Relaxed structures from a DFT study of Ge on Mo's site at the 1/2⟨111⟩ edge dislocation in Mo (Im-3m)

They can include metastable forms and reference structures, such as a clean host or a free molecule. Learned potentials proposed many of the starting structures, and made any amorphous part.

The defect in the dipole's cell (GeMo608), relaxed in PBEsol with the first 428 atoms held:
609
Lattice="39.4671 0 0 0.48 30.9928 -2.5555 0 0 7.6665" pbc="T T T"
Mo 0.737 15.525 -1.279
Mo 19.166 15.548 -1.276
Mo 3.352 15.666 -1.283
Mo 16.553 15.688 -1.271
Mo 5.978 15.79 -1.285
Mo 13.926 15.808 -1.269
Mo 8.623 15.868 -1.281
Mo 11.278 15.875 -1.274
Mo 3.249 20.169 -1.292
Mo 16.651 20.191 -1.264
Mo 5.921 20.255 -1.288
Mo 8.605 20.305 -1.281
Mo 11.294 20.31 -1.274
Mo 13.979 20.27 -1.267
Mo 19.516 24.539 -1.283
Mo 39.84 24.508 -1.276
Mo 3.116 24.606 -1.279
Mo 16.776 24.633 -1.279
Mo 5.853 24.684 -1.278
Mo 8.585 24.732 -1.278
Mo 11.314 24.739 -1.277
Mo 14.043 24.704 -1.277
Mo 22.545 28.731 -1.287
Mo 36.798 28.696 -1.271
Mo 39.632 28.833 -1.274
Mo 19.711 28.874 -1.284
Mo 2.982 28.958 -1.275
Mo 16.897 29.002 -1.282
Mo 5.782 29.067 -1.276
Mo 8.563 29.141 -1.276
Mo 14.105 29.103 -1.283
Mo 11.332 29.156 -1.281
Mo 7.921 9.15 -0.061
Mo 0.536 0.027 -0.001
Mo 17.433 0.123 -0.001
Mo 3.369 0.162 -0.002
Mo 6.193 0.287 -0.003
Mo 14.602 0.259 -0.001
Mo 8.998 0.365 -0.001
Mo 11.792 0.355 -0.001
Mo 26 4.092 0.002
Mo 28.751 4.053 -0.001
Mo 31.499 4.063 -0.003
Mo 34.255 4.121 -0.004
Mo 23.237 4.174 0.003
Mo 37.024 4.211 -0.005
Mo 0.342 4.321 -0.009
Mo 20.457 4.281 0.006
Mo 3.151 4.448 -0.015
Mo 17.654 4.41 0.012
Mo 6.005 4.602 -0.018
Mo 14.806 4.567 0.015
Mo 11.882 4.737 0
Mo 8.942 4.756 -0.001
Mo 26.061 8.509 -0.007
Mo 28.769 8.474 -0.003
Mo 31.477 8.481 0.001
Mo 34.185 8.527 0.005
Mo 23.36 8.578 -0.009
Mo 36.887 8.604 0.007
Mo 20.668 8.673 -0.008
Mo 39.581 8.703 0.005
Mo 2.783 8.817 0
Mo 17.996 8.785 -0.003
Mo 15.368 8.926 0.015
Mo 5.402 8.957 -0.021
Mo 10.372 9.237 0.008
Mo 20.845 13.179 -0.012
Mo 39.395 13.207 0.009
Mo 2.541 13.349 0.006
Mo 18.233 13.32 -0.008
Mo 5.145 13.5 0.004
Mo 15.631 13.474 -0.004
Mo 7.76 13.626 0.002
Mo 13.021 13.609 -0.001
Mo 10.391 13.67 0
Mo 2.426 17.883 -0.013
Mo 18.353 17.864 0.012
Mo 5.066 17.995 -0.012
Mo 15.719 17.981 0.014
Mo 7.724 18.072 -0.007
Mo 10.396 18.096 0.002
Mo 13.065 18.064 0.01
Mo 2.286 22.367 -0.008
Mo 15.813 22.448 0.007
Mo 18.508 22.36 0.006
Mo 4.986 22.452 -0.007
Mo 7.693 22.509 -0.004
Mo 10.401 22.529 0.001
Mo 13.109 22.507 0.004
Mo 21.483 26.634 -0.013
Mo 38.8 26.642 0.008
Mo 2.124 26.756 0.004
Mo 18.688 26.756 -0.007
Mo 4.898 26.854 0.002
Mo 7.657 26.924 0.001
Mo 10.407 26.95 0
Mo 13.156 26.926 -0.003
Mo 15.914 26.857 -0.004
Mo 30.145 30.628 -0.002
Mo 27.348 30.669 -0.003
Mo 32.944 30.681 0
Mo 24.531 30.783 -0.001
Mo 35.763 30.797 -0.001
Mo 21.696 30.924 -0.001
Mo 38.594 30.931 -0.001
Mo 12.836 9.119 0.058
Mo 4.847 6.682 1.25
Mo 7.726 6.818 1.226
Mo 30.587 1.847 1.276
Mo 25.041 1.926 1.281
Mo 27.819 1.855 1.279
Mo 33.362 1.905 1.274
Mo 22.242 2.038 1.281
Mo 36.157 2.006 1.274
Mo 38.969 2.127 1.272
Mo 19.421 2.17 1.283
Mo 2.33 2.26 1.269
Mo 16.58 2.319 1.285
Mo 5.179 2.408 1.269
Mo 8.033 2.543 1.271
Mo 13.721 2.477 1.281
Mo 10.875 2.571 1.279
Mo 25.12 6.316 1.276
Mo 27.85 6.268 1.276
Mo 30.578 6.262 1.276
Mo 33.309 6.298 1.277
Mo 22.385 6.396 1.278
Mo 36.044 6.367 1.277
Mo 19.643 6.496 1.283
Mo 38.785 6.46 1.275
Mo 2.066 6.567 1.267
Mo 16.886 6.612 1.296
Mo 14.068 6.742 1.31
Mo 11.056 6.852 1.3
Mo 22.534 10.842 1.262
Mo 38.594 10.906 1.29
Mo 1.764 11.03 1.288
Mo 19.887 10.957 1.265
Mo 17.268 11.093 1.27
Mo 4.369 11.178 1.281
Mo 14.681 11.264 1.281
Mo 6.945 11.353 1.271
Mo 12.107 11.42 1.286
Mo 9.524 11.462 1.274
Mo 1.608 15.573 1.275
Mo 17.425 15.642 1.284
Mo 4.225 15.71 1.271
Mo 6.857 15.822 1.271
Mo 14.804 15.772 1.287
Mo 9.509 15.879 1.276
Mo 12.163 15.86 1.284
Mo 1.477 20.097 1.264
Mo 4.138 20.201 1.263
Mo 14.872 20.248 1.29
Mo 17.538 20.157 1.291
Mo 6.814 20.276 1.27
Mo 9.502 20.311 1.276
Mo 12.19 20.302 1.284
Mo 1.288 24.542 1.279
Mo 4.029 24.635 1.277
Mo 17.689 24.604 1.276
Mo 6.765 24.704 1.276
Mo 9.495 24.739 1.278
Mo 12.223 24.732 1.278
Mo 14.953 24.684 1.278
Mo 23.495 28.68 1.269
Mo 37.745 28.743 1.284
Mo 20.653 28.828 1.27
Mo 1.106 28.876 1.282
Mo 3.917 28.997 1.28
Mo 17.833 28.961 1.272
Mo 6.712 29.097 1.28
Mo 12.255 29.145 1.275
Mo 15.033 29.074 1.272
Mo 9.486 29.154 1.278
Mo 37.95 4.246 2.55
Mo 1.275 4.361 2.545
Mo 4.096 4.495 2.539
Mo 6.971 4.659 2.537
Mo 26.964 8.493 2.55
Mo 21.564 8.639 2.547
Mo 24.26 8.552 2.547
Mo 6.254 9.014 2.521
Mo 8.748 9.203 2.507
Mo 19.102 13.271 2.546
Mo 3.303 17.923 2.542
Mo 5.95 18.025 2.544
Mo 3.185 22.398 2.547
Mo 5.887 22.475 2.549
Mo 19.617 26.718 2.547
Mo 1.48 0.072 2.554
Mo 18.378 0.075 2.554
Mo 4.312 0.206 2.554
Mo 15.544 0.216 2.554
Mo 7.13 0.321 2.553
Mo 12.727 0.331 2.556
Mo 9.93 0.373 2.554
Mo 24.16 4.143 2.558
Mo 26.917 4.074 2.557
Mo 29.666 4.051 2.554
Mo 32.417 4.078 2.552
Mo 35.176 4.148 2.552
Mo 21.386 4.243 2.561
Mo 18.592 4.365 2.566
Mo 15.761 4.51 2.57
Mo 12.871 4.684 2.567
Mo 9.923 4.78 2.555
Mo 29.671 8.472 2.554
Mo 32.38 8.492 2.558
Mo 35.087 8.55 2.561
Mo 37.787 8.635 2.562
Mo 1.008 8.739 2.56
Mo 18.882 8.746 2.551
Mo 3.665 8.86 2.552
Mo 16.235 8.876 2.562
Mo 13.665 9.045 2.599
Mo 11.18 9.222 2.593
Mo 0.801 13.253 2.564
Mo 3.409 13.399 2.561
Mo 16.498 13.422 2.551
Mo 6.015 13.547 2.559
Mo 13.892 13.569 2.553
Mo 8.635 13.652 2.557
Mo 11.269 13.661 2.556
Mo 16.6 17.945 2.569
Mo 13.952 18.041 2.567
Mo 8.614 18.086 2.55
Mo 11.287 18.092 2.56
Mo 16.712 22.421 2.562
Mo 8.596 22.52 2.553
Mo 11.304 22.526 2.557
Mo 14.012 22.491 2.56
Mo 39.732 26.682 2.562
Mo 3.05 26.791 2.558
Mo 16.837 26.826 2.55
Mo 5.819 26.882 2.557
Mo 8.574 26.938 2.556
Mo 11.323 26.948 2.554
Mo 14.074 26.907 2.552
Mo 28.282 30.645 2.554
Mo 31.076 30.636 2.555
Mo 25.472 30.74 2.554
Mo 33.881 30.716 2.556
Mo 36.706 30.841 2.555
Mo 22.642 30.876 2.555
Mo 39.539 30.976 2.555
Mo 28.742 1.844 3.833
Mo 25.969 1.896 3.836
Mo 31.511 1.86 3.83
Mo 34.292 1.935 3.829
Mo 23.177 1.997 3.836
Mo 37.092 2.045 3.829
Mo 20.364 2.124 3.837
Mo 0.443 2.17 3.827
Mo 3.277 2.308 3.824
Mo 17.53 2.267 3.84
Mo 14.674 2.425 3.839
Mo 6.132 2.458 3.825
Mo 8.98 2.568 3.826
Mo 11.822 2.555 3.837
Mo 26.031 6.296 3.831
Mo 28.759 6.262 3.831
Mo 31.488 6.269 3.831
Mo 34.22 6.318 3.832
Mo 23.297 6.366 3.832
Mo 36.957 6.397 3.832
Mo 0.233 6.494 3.828
Mo 20.558 6.461 3.835
Mo 2.987 6.605 3.816
Mo 17.809 6.572 3.845
Mo 5.788 6.724 3.801
Mo 8.73 6.847 3.791
Mo 36.823 10.834 3.845
Mo 20.767 10.916 3.819
Mo 39.476 10.945 3.845
Mo 18.138 11.045 3.824
Mo 2.636 11.076 3.842
Mo 5.231 11.236 3.833
Mo 15.54 11.203 3.832
Mo 7.805 11.399 3.826
Mo 12.967 11.376 3.841
Mo 10.387 11.468 3.835
Mo 2.48 15.62 3.828
Mo 18.296 15.595 3.837
Mo 15.679 15.732 3.841
Mo 5.101 15.752 3.825
Mo 7.739 15.848 3.828
Mo 13.045 15.837 3.841
Mo 10.394 15.881 3.835
Mo 2.362 20.134 3.819
Mo 18.423 20.121 3.846
Mo 5.028 20.23 3.821
Mo 15.762 20.221 3.846
Mo 7.709 20.293 3.827
Mo 10.398 20.313 3.834
Mo 13.085 20.288 3.841
Mo 2.202 24.575 3.833
Mo 18.602 24.572 3.83
Mo 4.942 24.661 3.832
Mo 7.675 24.72 3.832
Mo 10.405 24.741 3.833
Mo 13.133 24.72 3.833
Mo 15.864 24.66 3.832
Mo 35.848 28.646 3.84
Mo 21.598 28.781 3.825
Mo 38.689 28.789 3.839
Mo 2.045 28.918 3.836
Mo 18.771 28.919 3.827
Mo 4.851 29.034 3.835
Mo 15.964 29.04 3.828
Mo 7.638 29.122 3.835
Mo 13.179 29.128 3.829
Mo 10.409 29.159 3.832
Mo 15.018 6.695 3.86
Mo 12.106 6.833 3.881
Mo 19.324 0.027 5.11
Mo 2.425 0.117 5.11
Mo 5.254 0.248 5.109
Mo 16.488 0.17 5.109
Mo 8.065 0.348 5.109
Mo 13.663 0.298 5.111
Mo 10.86 0.369 5.109
Mo 25.081 4.116 5.113
Mo 27.834 4.061 5.111
Mo 30.582 4.054 5.108
Mo 33.335 4.097 5.107
Mo 22.313 4.207 5.115
Mo 36.099 4.179 5.106
Mo 19.526 4.322 5.119
Mo 38.878 4.283 5.103
Mo 2.211 4.403 5.099
Mo 5.047 4.546 5.093
Mo 16.71 4.458 5.126
Mo 13.843 4.626 5.127
Mo 7.948 4.712 5.099
Mo 10.895 4.772 5.108
Mo 25.16 8.528 5.103
Mo 27.866 8.482 5.106
Mo 30.574 8.474 5.11
Mo 33.283 8.508 5.114
Mo 22.462 8.607 5.102
Mo 35.988 8.576 5.117
Mo 19.774 8.708 5.104
Mo 38.685 8.668 5.117
Mo 1.898 8.776 5.114
Mo 17.114 8.829 5.112
Mo 4.54 8.907 5.101
Mo 14.512 8.981 5.139
Mo 7.095 9.082 5.061
Mo 9.574 9.234 5.087
Mo 19.972 13.224 5.099
Mo 38.521 13.163 5.121
Mo 1.672 13.3 5.119
Mo 4.277 13.45 5.115
Mo 17.365 13.37 5.104
Mo 14.762 13.523 5.107
Mo 6.886 13.59 5.114
Mo 12.146 13.64 5.111
Mo 9.513 13.667 5.112
Mo 1.55 17.84 5.099
Mo 17.478 17.906 5.124
Mo 4.184 17.96 5.098
Mo 14.837 18.013 5.123
Mo 6.836 18.051 5.101
Mo 9.504 18.094 5.109
Mo 12.177 18.081 5.118
Mo 1.388 22.334 5.103
Mo 4.085 22.426 5.103
Mo 17.611 22.392 5.118
Mo 6.79 22.494 5.105
Mo 9.499 22.527 5.11
Mo 12.207 22.519 5.113
Mo 14.913 22.471 5.117
Mo 1.196 26.72 5.116
Mo 20.548 26.677 5.101
Mo 3.974 26.824 5.113
Mo 17.761 26.792 5.105
Mo 6.739 26.905 5.112
Mo 9.491 26.947 5.111
Mo 12.239 26.94 5.108
Mo 14.993 26.884 5.107
Mo 29.214 30.631 5.111
Mo 26.411 30.701 5.109
Mo 32.009 30.654 5.112
Mo 23.587 30.829 5.11
Mo 34.821 30.755 5.111
Mo 37.65 30.886 5.111
Mo 20.75 30.972 5.11
Mo 12.011 9.179 5.168
Mo 6.746 6.771 6.35
Mo 29.665 1.842 6.388
Mo 26.895 1.872 6.391
Mo 32.435 1.88 6.385
Mo 24.11 1.959 6.391
Mo 35.223 1.969 6.385
Mo 21.304 2.08 6.392
Mo 38.03 2.085 6.383
Mo 1.385 2.214 6.382
Mo 18.477 2.218 6.394
Mo 4.227 2.357 6.38
Mo 15.628 2.372 6.396
Mo 7.084 2.505 6.384
Mo 12.77 2.521 6.391
Mo 9.927 2.575 6.386
Mo 24.209 6.34 6.387
Mo 26.94 6.28 6.386
Mo 29.668 6.26 6.387
Mo 32.398 6.281 6.387
Mo 35.132 6.341 6.387
Mo 21.472 6.427 6.389
Mo 37.871 6.428 6.387
Mo 1.149 6.53 6.381
Mo 18.727 6.533 6.397
Mo 3.913 6.644 6.367
Mo 15.956 6.653 6.412
Mo 13.098 6.794 6.433
Mo 9.837 6.851 6.375
Mo 21.649 10.878 6.373
Mo 37.71 10.868 6.401
Mo 0.888 10.987 6.401
Mo 19.011 11 6.377
Mo 3.505 11.125 6.396
Mo 16.403 11.146 6.383
Mo 6.089 11.297 6.385
Mo 13.826 11.325 6.396
Mo 8.665 11.438 6.381
Mo 11.248 11.452 6.396
Ge 29.683 19.517 -1.282
Mo 27.083 19.623 -1.297
Mo 32.285 19.604 -1.264
Mo 24.53 19.795 -1.284
Mo 34.838 19.77 -1.276
Mo 37.439 19.929 -1.288
Mo 21.929 19.954 -1.271
Mo 0.591 20.057 -1.291
Mo 19.309 20.082 -1.267
Mo 27.966 24.16 -1.332
Mo 25.058 24.304 -1.308
Mo 22.266 24.426 -1.293
Mo 37.087 24.397 -1.263
Mo 28.255 28.441 -1.285
Mo 31.094 28.43 -1.272
Mo 33.943 28.546 -1.272
Mo 25.403 28.572 -1.285
Mo 31.362 24.147 -1.228
Mo 34.288 24.279 -1.248
Mo 28.786 12.911 -0.006
Mo 31.459 12.917 0.003
Mo 26.122 12.963 -0.013
Mo 34.122 12.979 0.007
Mo 23.472 13.055 -0.015
Mo 36.767 13.081 0.011
Mo 28.799 17.318 0.005
Mo 26.179 17.432 0.001
Mo 31.426 17.371 -0.012
Mo 34.054 17.457 -0.001
Mo 23.576 17.58 -0.002
Mo 36.657 17.608 -0.008
Mo 20.97 17.726 0.007
Mo 39.272 17.749 -0.009
Mo 28.881 21.784 -0.038
Mo 31.304 21.778 0.048
Mo 26.407 21.954 -0.047
Mo 33.805 21.998 0.036
Mo 23.839 22.119 -0.014
Mo 36.402 22.141 0.002
Mo 21.19 22.253 0.002
Mo 39.065 22.264 -0.005
Mo 30.154 26.211 -0.003
Mo 27.208 26.31 -0.017
Mo 33.108 26.345 0.017
Mo 24.313 26.489 -0.017
Mo 35.98 26.509 0.015
Mo 27.982 19.579 1.24
Mo 26.004 24.257 1.243
Mo 25.199 10.75 1.264
Mo 27.883 10.7 1.27
Mo 30.57 10.688 1.276
Mo 33.257 10.728 1.285
Mo 35.935 10.802 1.289
Mo 27.911 15.142 1.27
Mo 30.565 15.123 1.28
Mo 25.271 15.229 1.266
Mo 33.205 15.194 1.281
Mo 35.844 15.295 1.284
Mo 22.648 15.357 1.27
Mo 38.461 15.431 1.279
Mo 20.036 15.499 1.277
Mo 30.556 19.537 1.296
Mo 25.396 19.734 1.27
Mo 33.119 19.655 1.297
Mo 35.694 19.828 1.272
Mo 22.808 19.904 1.279
Mo 20.183 20.042 1.29
Mo 38.305 19.973 1.268
Mo 28.998 24.139 1.256
Mo 32.353 24.17 1.321
Mo 35.23 24.322 1.304
Mo 23.188 24.386 1.256
Mo 38.007 24.435 1.287
Mo 20.43 24.503 1.27
Mo 29.199 28.427 1.274
Mo 26.356 28.52 1.272
Mo 32.041 28.458 1.282
Mo 34.897 28.595 1.285
Mo 27.005 12.933 2.546
Mo 24.354 13.021 2.541
Mo 21.719 13.135 2.542
Mo 37.528 17.656 2.548
Mo 0.675 17.796 2.545
Mo 29.691 21.77 2.546
Mo 27.234 21.881 2.491
Mo 24.703 22.073 2.535
Mo 0.49 22.299 2.549
Mo 31.137 26.243 2.549
Mo 25.272 26.431 2.539
Mo 22.421 26.589 2.541
Mo 29.677 12.911 2.553
Mo 32.35 12.927 2.558
Mo 35.005 13.01 2.565
Mo 37.645 13.12 2.566
Mo 29.681 17.327 2.553
Mo 27.051 17.389 2.551
Mo 32.312 17.376 2.554
Mo 24.443 17.526 2.556
Mo 34.923 17.506 2.551
Mo 21.841 17.679 2.56
Mo 19.228 17.819 2.565
Mo 32.14 21.859 2.617
Mo 34.664 22.048 2.574
Mo 22.077 22.213 2.555
Mo 37.286 22.186 2.554
Mo 19.405 22.326 2.561
Mo 28.198 26.257 2.559
Mo 34.071 26.402 2.571
Mo 36.925 26.556 2.569
Mo 26.094 10.732 3.82
Mo 28.779 10.689 3.829
Mo 31.467 10.698 3.834
Mo 34.154 10.745 3.842
Mo 23.421 10.809 3.818
Mo 28.792 15.125 3.824
Mo 31.447 15.136 3.835
Mo 26.155 15.205 3.824
Mo 34.091 15.216 3.839
Mo 23.52 15.311 3.823
Mo 36.717 15.339 3.838
Mo 20.907 15.452 3.83
Mo 39.333 15.478 3.833
Mo 28.81 19.545 3.808
Mo 26.249 19.675 3.809
Mo 33.972 19.711 3.837
Mo 23.674 19.853 3.835
Mo 36.56 19.879 3.829
Mo 21.062 19.998 3.84
Mo 39.185 20.016 3.819
Mo 30.299 24.138 3.848
Mo 26.982 24.19 3.791
Mo 24.118 24.348 3.806
Mo 21.347 24.465 3.823
Mo 38.925 24.472 3.839
Mo 30.15 28.424 3.835
Mo 27.308 28.475 3.828
Mo 32.991 28.497 3.837
Mo 24.448 28.625 3.825
Mo 31.385 19.566 3.863
Mo 33.337 24.234 3.869
Mo 36.163 24.358 3.854
Mo 27.895 12.921 5.102
Mo 30.568 12.909 5.11
Mo 25.235 12.987 5.098
Mo 33.233 12.955 5.118
Mo 35.888 13.043 5.121
Mo 22.595 13.095 5.096
Mo 30.562 17.313 5.099
Mo 27.937 17.381 5.118
Mo 33.185 17.416 5.104
Mo 25.311 17.476 5.106
Mo 22.71 17.63 5.115
Mo 35.791 17.558 5.108
Mo 38.399 17.703 5.102
Mo 20.098 17.773 5.118
Mo 28.069 21.798 5.051
Mo 30.496 21.775 5.135
Mo 25.564 22.023 5.075
Mo 35.526 22.093 5.123
Mo 22.962 22.168 5.107
Mo 38.173 22.226 5.107
Mo 20.298 22.291 5.114
Mo 29.185 26.218 5.113
Mo 32.131 26.289 5.126
Mo 26.233 26.37 5.093
Mo 23.365 26.54 5.094
Mo 35.031 26.459 5.127
Mo 37.864 26.6 5.122
Mo 32.967 21.928 5.158
Mo 26.987 10.712 6.379
Mo 29.674 10.689 6.386
Mo 32.363 10.709 6.392
Mo 24.311 10.781 6.373
Mo 35.043 10.775 6.4
Mo 29.678 15.115 6.385
Mo 27.027 15.164 6.377
Mo 32.333 15.155 6.394
Mo 24.395 15.269 6.377
Mo 34.968 15.254 6.395
Mo 21.776 15.404 6.383
Mo 37.591 15.385 6.392
